Relaxed structures from a DFT study of interstitial H near the interface of SiO2 on the polar faces of 4H-SiC

They can include metastable forms and reference structures, such as a clean host or a free molecule. Learned potentials proposed many of the starting structures, and made any amorphous part.

A periodic cell (C182H17O126Si240, charge -1), relaxed in HSE06:
565
Lattice="10.6704 11.089 0 -11.524 11.089 0 -0.8096 0.6209 25.9901" pbc="T T T"
C 4.062 4.652 0.542
C 3.621 15.726 0.517
C 1.901 2.388 0.629
Si 0.57 3.707 0.581
C -7.935 7.633 0.637
C -1.185 3.035 0.705
C -4.944 6.861 0.719
C 6.147 6.87 0.728
C 3.169 7.637 0.679
C -2.827 9.035 0.718
C 8.261 9.038 0.721
C -6.596 12.728 0.661
C 4.502 12.719 0.662
C 0.534 16.397 0.738
C 1.085 5.488 0.805
C -1.874 6.03 0.794
C 0.171 8.311 0.841
C -5.8 9.823 0.791
C 5.297 9.818 0.806
C -8.796 10.583 0.756
C 2.31 10.562 0.781
C -0.684 11.216 0.789
C 10.408 11.221 0.762
C -3.569 12.14 0.753
C 7.494 12.109 0.782
C 1.454 13.475 0.778
C -1.516 14.15 0.81
C -4.493 14.985 0.801
C 6.584 14.98 0.812
C -2.346 17.166 0.82
C -0.251 19.39 0.813
Si -7.921 14.004 1.237
Si 3.196 13.988 1.245
Si 2.317 16.948 1.182
Si 2.794 5.884 1.3
Si -3.222 7.302 1.332
Si -6.223 8.09 1.342
Si -4.07 10.328 1.287
Si 7.018 10.325 1.31
Si -5.789 16.224 1.321
Si 5.299 16.219 1.314
Si 1.46 19.928 1.347
Si -2.365 4.307 1.404
Si 4.871 8.096 1.362
Si 1.885 8.825 1.378
Si -1.123 9.513 1.402
Si 4.026 11.045 1.38
Si -7.076 11.052 1.367
Si -10.085 11.802 1.365
Si 1.026 11.756 1.399
Si -4.937 13.271 1.369
Si 6.155 13.265 1.39
Si 0.175 14.675 1.402
Si -2.791 15.418 1.408
Si -0.659 17.686 1.448
Si -3.678 18.419 1.366
Si -1.55 20.609 1.381
Si -0.207 6.595 1.479
Si -1.9 12.464 1.519
Si 9.193 12.48 1.49
C 2.319 16.94 3.133
C 0.619 3.637 3.243
C 2.79 5.861 3.205
C -3.215 7.317 3.225
C -6.223 8.078 3.223
C 4.881 8.081 3.245
C -4.068 10.318 3.201
C 7.029 10.317 3.218
C -7.07 11.044 3.245
C -10.063 11.782 3.245
C -7.913 13.997 3.159
C 3.189 13.993 3.173
C -5.791 16.209 3.219
C 5.293 16.208 3.211
C -3.65 18.416 3.248
C 1.474 19.908 3.234
C -2.364 4.359 3.272
C -0.227 6.59 3.324
C 1.902 8.814 3.261
C -1.105 9.532 3.28
C 4.03 11.041 3.259
C 1.037 11.763 3.277
C 9.171 12.494 3.327
C -4.935 13.248 3.251
C 6.155 13.248 3.267
C 0.189 14.705 3.277
C -2.789 15.454 3.278
C -0.652 17.67 3.299
C -1.528 20.624 3.262
C -1.927 12.486 3.35
Si 2.292 4.124 3.802
Si -4.503 8.57 3.83
Si -8.352 12.284 3.847
Si -6.229 14.484 3.847
Si 1.912 15.222 3.828
Si 4.018 17.437 3.829
Si 0.217 1.969 3.877
Si -0.621 4.823 3.868
Si -3.654 5.594 3.854
Si 4.462 6.35 3.868
Si 1.498 7.074 3.876
Si -1.515 7.806 3.901
Si 6.592 8.581 3.854
Si -7.495 9.317 3.865
Si 3.605 9.312 3.884
Si 0.613 10.031 3.896
Si -2.377 10.757 3.91
Si 8.728 10.773 3.899
Si -5.362 11.524 3.865
Si 5.739 11.525 3.878
Si 2.754 12.274 3.867
Si -0.22 12.991 3.932
Si -3.232 13.73 3.9
Si 7.873 13.732 3.894
Si 4.877 14.484 3.858
Si -1.081 15.942 3.9
Si -4.086 16.691 3.867
Si 1.067 18.174 3.853
Si -1.944 18.908 3.892
Si 0.188 21.143 3.869
C 2.349 4.133 5.74
C -3.659 5.602 5.748
C -4.509 8.569 5.733
C -6.214 14.476 5.749
C 1.915 15.221 5.739
C 4.022 17.439 5.732
C 1.065 18.17 5.748
C 0.196 1.902 5.782
C -0.663 4.861 5.772
C 4.465 6.354 5.76
C 1.493 7.08 5.768
C -1.519 7.817 5.783
C 6.591 8.573 5.751
C -7.492 9.311 5.76
C 3.607 9.31 5.776
C 0.618 10.036 5.788
C -2.378 10.762 5.788
C 8.723 10.764 5.781
C -5.358 11.511 5.757
C 5.739 11.511 5.767
C -8.344 12.27 5.755
C 2.754 12.268 5.769
C -0.228 12.992 5.805
C -3.23 13.728 5.779
C 7.867 13.727 5.776
C 4.881 14.477 5.755
C -1.082 15.945 5.777
C -4.08 16.691 5.757
C -1.94 18.905 5.774
C 0.193 21.129 5.768
Si 0.638 3.636 6.358
Si -2.365 4.369 6.368
Si 2.764 5.843 6.386
Si -0.221 6.578 6.37
Si -3.235 7.331 6.363
Si -6.215 8.074 6.367
Si 4.888 8.075 6.386
Si -9.193 8.809 6.383
Si 1.906 8.801 6.399
Si -1.091 9.536 6.405
Si -4.087 10.281 6.394
Si 7.018 10.286 6.399
Si -7.067 11.036 6.385
Si 4.035 11.032 6.399
Si -10.051 11.773 6.39
Si 1.053 11.762 6.41
Si -1.949 12.49 6.39
Si 9.159 12.495 6.377
Si -4.944 13.232 6.377
Si 6.16 13.234 6.38
Si -7.919 13.992 6.383
Si 3.184 13.988 6.392
Si 0.213 14.724 6.384
Si -2.797 15.456 6.377
Si -5.793 16.204 6.37
Si 5.302 16.207 6.361
Si 2.334 16.94 6.382
Si -0.643 17.676 6.37
Si -3.658 18.424 6.367
Si -1.513 20.633 6.393
C -3.238 7.337 8.239
C 5.297 16.207 8.245
C -0.638 17.676 8.247
C -3.661 18.427 8.242
C 0.644 3.633 8.252
C -2.369 4.362 8.252
C 2.76 5.847 8.287
C -0.213 6.588 8.25
C -6.212 8.069 8.264
C 4.888 8.072 8.278
C -9.191 8.803 8.276
C 1.907 8.803 8.288
C -1.087 9.541 8.288
C -4.085 10.283 8.287
C 7.015 10.287 8.291
C -7.064 11.026 8.284
C 4.034 11.027 8.295
C -10.045 11.765 8.287
C 1.052 11.764 8.299
C -1.948 12.484 8.261
C 9.15 12.486 8.255
C -4.944 13.219 8.261
C 6.153 13.221 8.263
C -7.91 13.978 8.286
C 3.185 13.979 8.291
C 0.218 14.722 8.262
C -2.792 15.45 8.255
C -5.795 16.204 8.252
C 2.331 16.936 8.281
C -1.512 20.631 8.28
Si -1.054 3.111 8.842
Si -1.934 6.118 8.822
Si -4.532 14.949 8.837
Si 6.566 14.952 8.834
Si -2.36 17.209 8.824
Si 1.052 5.348 8.905
Si -4.934 6.836 8.886
Si -7.91 7.572 8.911
Si 3.189 7.569 8.919
Si 0.197 8.303 8.902
Si -2.802 9.049 8.901
Si -5.791 9.789 8.917
Si 5.31 9.791 8.926
Si -8.768 10.53 8.909
Si 2.332 10.527 8.92
Si -11.76 11.274 8.901
Si -0.665 11.27 8.91
Si -3.651 12.01 8.914
Si 7.45 12.014 8.914
Si -6.643 12.745 8.936
Si 4.456 12.746 8.942
Si -9.616 13.497 8.916
Si 1.483 13.494 8.928
Si -1.483 14.198 8.85
Si -7.491 15.7 8.916
Si 3.607 15.702 8.917
Si 0.626 16.44 8.91
Si -5.359 17.925 8.89
Si -0.229 19.396 8.896
Si -3.226 20.142 8.901
C -1.043 3.095 10.705
C -1.935 6.122 10.671
C -1.47 14.183 10.71
C -4.539 14.937 10.686
C 6.555 14.939 10.685
C -2.36 17.211 10.672
C 1.052 5.344 10.817
C -4.933 6.832 10.783
C -7.905 7.569 10.818
C 3.194 7.57 10.823
C 0.194 8.297 10.792
C -2.802 9.046 10.795
C -5.789 9.785 10.822
C 5.31 9.788 10.829
C -8.769 10.526 10.799
C 2.327 10.527 10.807
C -11.765 11.277 10.795
C -0.668 11.276 10.801
C -3.645 12.012 10.824
C 7.452 12.015 10.825
C -9.615 13.501 10.825
C 1.481 13.5 10.833
C -7.484 15.699 10.823
C 3.611 15.699 10.824
C 0.626 16.432 10.819
C -5.357 17.921 10.786
C -0.232 19.386 10.787
C -3.227 20.137 10.796
C -6.643 12.74 10.866
C 4.453 12.742 10.871
Si -2.364 4.355 11.085
Si -2.791 15.444 11.089
Si -1.509 1.428 11.448
Si 0.604 3.623 11.449
Si -5.326 5.094 11.386
Si 2.765 5.844 11.448
Si -0.257 6.561 11.391
Si -3.215 7.299 11.382
Si -9.2 8.802 11.412
Si 1.897 8.8 11.417
Si -1.084 9.543 11.392
Si -4.077 10.28 11.434
Si 7.022 10.283 11.437
Si -10.052 11.767 11.401
Si 1.045 11.766 11.409
Si -4.918 13.253 11.446
Si 6.179 13.256 11.449
Si -5.752 16.182 11.384
Si -0.684 17.652 11.392
Si -3.641 18.39 11.383
Si -1.51 20.635 11.389
Si -6.197 8.061 11.459
Si 4.902 8.063 11.462
Si -7.076 10.999 11.475
Si 4.021 11.001 11.48
Si -1.937 12.515 11.453
Si -7.923 13.991 11.493
Si 3.174 13.991 11.501
Si 0.177 14.711 11.457
Si 2.338 16.934 11.45
C -2.358 4.336 12.809
C -2.783 15.426 12.812
C -5.28 5.079 13.266
C -0.285 6.529 13.292
C -3.197 7.266 13.276
C -9.219 8.795 13.287
C 1.878 8.794 13.291
C -1.082 9.555 13.261
C -4.076 10.277 13.321
C 7.021 10.279 13.326
C -10.047 11.767 13.259
C 1.048 11.764 13.267
C -5.704 16.169 13.262
C -0.711 17.619 13.292
C -3.621 18.357 13.278
C -1.507 20.646 13.258
C -1.514 1.451 13.427
C 0.565 3.625 13.404
C 2.786 5.858 13.353
C -6.179 8.053 13.402
C 4.921 8.055 13.403
C -7.077 10.978 13.399
C 4.017 10.98 13.402
C -1.942 12.539 13.431
C -4.902 13.265 13.378
C 6.194 13.265 13.382
C 0.136 14.712 13.411
C 2.357 16.946 13.356
C -7.94 14.009 13.456
C 3.154 14.008 13.466
Si -0.903 4.79 13.836
Si -3.458 5.434 13.784
Si -1.502 7.81 13.838
Si -1.33 15.881 13.841
Si -3.885 16.524 13.785
Si -1.926 18.902 13.836
Si -2.741 2.88 13.868
Si -6.542 6.296 13.918
Si 4.557 6.297 13.913
Si 1.421 7.068 13.888
Si -10.479 10.046 13.875
Si 0.616 10.041 13.88
Si -2.369 10.771 13.926
Si 8.73 10.773 13.925
Si -3.168 13.969 13.87
Si 0.994 18.16 13.888
Si 0.225 1.873 13.986
Si 2.249 4.194 14.029
Si -4.433 8.523 13.952
Si 6.666 8.525 13.955
Si -7.542 9.213 14.028
Si 3.556 9.214 14.029
Si -5.352 11.515 13.956
Si 5.741 11.516 13.96
Si -8.363 12.235 13.955
Si 2.731 12.232 13.968
Si -0.203 12.958 13.995
Si -6.174 14.502 13.952
Si 4.921 14.502 13.958
Si 1.818 15.284 14.039
C -2.376 4.406 15.125
C -2.805 15.495 15.128
H 1.259 7.138 15.336
H 0.834 18.232 15.335
O -6.305 6.159 15.548
O 4.802 6.161 15.541
O -1.558 7.936 15.468
O -10.427 10.212 15.52
O 0.663 10.2 15.525
O -1.979 19.027 15.466
O 0.427 1.655 15.647
O 2.001 4.478 15.646
O -4.106 8.554 15.583
O 6.997 8.555 15.585
O -7.773 8.931 15.647
O 3.326 8.942 15.648
O -2.364 10.503 15.556
O 8.738 10.505 15.556
O -5.447 11.516 15.573
O 5.621 11.52 15.576
O -8.573 12.114 15.585
O 2.517 12.104 15.599
O -6.003 14.716 15.582
O 5.08 14.715 15.589
O -0.002 12.734 15.656
O 1.561 15.57 15.655
Si -2.611 8.992 16.118
Si -3.031 20.083 16.118
H -2.393 4.446 16.21
Si -9.997 11.63 16.21
Si 1.093 11.613 16.224
H -2.824 15.535 16.213
Si -6.329 16.002 16.506
Si 4.753 15.999 16.515
H -0.704 1.742 17.075
Si 2.411 5.133 17.075
O 2.451 6.745 17.07
Si -8.032 8.239 17.105
Si 3.082 8.239 17.103
Si -5.294 11.815 17.136
Si 5.786 11.822 17.137
H -1.122 12.848 17.081
Si 1.966 16.219 17.09
O 2.003 17.833 17.085
O -4.059 12.83 17.328
O 7.013 12.853 17.304
O -7.634 15.66 17.391
O 3.446 15.659 17.401
O -5.246 16.365 17.643
O -4.833 5.264 17.653
O -2.351 8.926 17.686
O -6.626 12.537 17.721
O -2.764 20.011 17.685
O -6.581 8.176 17.799
O 4.541 8.176 17.781
O 6.077 10.391 17.849
O -9.878 11.487 17.81
O 1.196 11.452 17.827
O 4.456 12.526 17.751
O -1.095 1.509 17.927
O -5.037 10.383 17.857
O -1.491 12.627 17.945
O -9.029 9.09 18.053
O 2.085 9.075 18.066
O 1.519 4.59 18.305
O 1.076 15.668 18.323
Si -2.907 13.214 18.392
Si 8.171 13.217 18.367
O -2.387 3.75 18.486
O -2.822 14.836 18.523
Si -5.529 9.051 18.639
Si 5.585 9.057 18.627
O -2.157 6.454 18.69
O -2.578 17.535 18.696
Si -2.718 7.96 18.922
Si -9.623 10.316 18.928
Si 1.47 10.284 18.95
Si -3.126 19.047 18.924
O -4.329 8.046 19.029
O -4.736 19.149 19.037
Si -6.955 13.293 19.116
Si 4.118 13.287 19.144
Si -5.219 5.017 19.248
O -8.513 13.685 19.236
Si -5.645 16.116 19.234
O 2.557 13.679 19.264
O -6.024 14.559 19.389
O 5.043 14.558 19.411
Si -2.398 5.042 19.463
Si -2.835 16.137 19.487
Si 1.906 3.698 19.614
Si 1.455 14.787 19.644
H -6.259 5.92 19.731
O 0.087 9.95 19.708
H -6.702 17.005 19.707
O -0.355 21.102 19.658
O -3.324 12.497 19.78
O 7.732 12.513 19.755
O -6.231 9.544 19.994
O 4.864 9.547 19.969
O 0.549 2.966 20.103
O -3.868 5.197 20.122
O -8.58 10.657 20.141
O -4.31 16.311 20.128
O 2.512 10.64 20.157
O 0.1 14.082 20.177
O -2.067 8.558 20.256
O -6.55 12.24 20.26
O 4.52 12.239 20.295
O -2.447 19.633 20.25
O -1.291 4.808 20.605
Si 4.059 10.745 20.667
Si -7.036 10.762 20.66
O -1.75 15.91 20.653
O 2.461 4.636 20.843
Si -1.429 20.747 20.812
Si -1.01 9.618 20.852
O 2.008 15.727 20.871
Si -0.485 3.539 21.22
O -1.838 10.924 21.333
O 9.219 10.927 21.293
Si -2.832 12.206 21.286
Si 8.238 12.218 21.256
Si -0.939 14.659 21.29
O -1.526 2.409 21.671
O -1.964 13.506 21.73
O 1.05 6.638 21.785
O 0.621 17.758 21.758
O -0.308 8.895 22.123
O -0.653 20.082 22.07
Si 1.673 5.185 22.161
O 4.529 10.637 22.211
O -6.59 10.693 22.214
O -4.164 11.994 22.203
O 6.914 12.01 22.183
Si 1.229 16.31 22.175
O 0.462 4.119 22.402
O -0.009 15.277 22.483
Si 0.144 7.508 22.807
Si -0.224 18.701 22.766
Si -5.469 11.518 23.064
Si 5.619 11.514 23.052
O -1.145 6.599 23.215
O -1.551 17.87 23.224
O 2.529 5.436 23.512
O 2.105 16.561 23.508
O 4.757 12.645 23.782
O -6.266 12.663 23.847
O -2.781 4.366 24.003
O 0.737 18.967 24.044
O 1.09 7.806 24.109
O -2.705 15.557 24.135
O -1.568 1.977 24.282
Si -1.676 5.561 24.348
O -6.045 6.004 24.323
O -7.151 8.222 24.297
O -4.388 8.214 24.342
O 3.885 8.158 24.309
O -8.787 10.103 24.326
O 2.287 10.052 24.343
O -4.947 10.61 24.28
O 6.169 10.66 24.293
O -11.125 11.359 24.33
O -8.852 12.646 24.346
O -1.779 13.134 24.344
O -7.379 14.79 24.272
O 3.688 14.779 24.255
O -6.461 17.086 24.335
O -4.884 19.342 24.313
O -2.398 10.394 24.364
O -0.018 11.273 24.36
O 2.212 12.634 24.389
O -2.806 21.423 24.369
Si -1.943 16.97 24.5
Si -7.851 16.259 24.639
Si 3.246 16.254 24.625
Si -5.783 7.516 24.849
Si 2.385 8.513 24.813
Si -8.663 8.563 24.778
Si -7.421 13.286 24.769
Si 3.658 13.276 24.762
O -0.442 4.66 24.884
Si 5.287 7.517 24.854
Si -3.782 9.67 24.859
Si 7.301 9.671 24.858
Si -9.621 11.34 24.904
Si 1.482 11.303 24.93
Si -1.479 11.644 24.92
Si 9.582 11.646 24.892
Si -2.546 3.074 24.997
Si -2.737 14.22 25.081
O -0.537 16.757 25.318
O -2.401 6.623 25.368
O -4.08 13.235 25.368
O 6.825 13.176 25.378
O -2.977 17.864 25.376
H 1.238 2.817 25.547
H -0.662 8.867 25.739
H 4.463 10.443 25.703
H -6.636 10.45 25.689
H 0.562 14.101 25.674
H -5.278 15.599 25.697
H 5.804 15.584 25.708
H -1.085 19.964 25.709
H 0.336 6.452 25.758
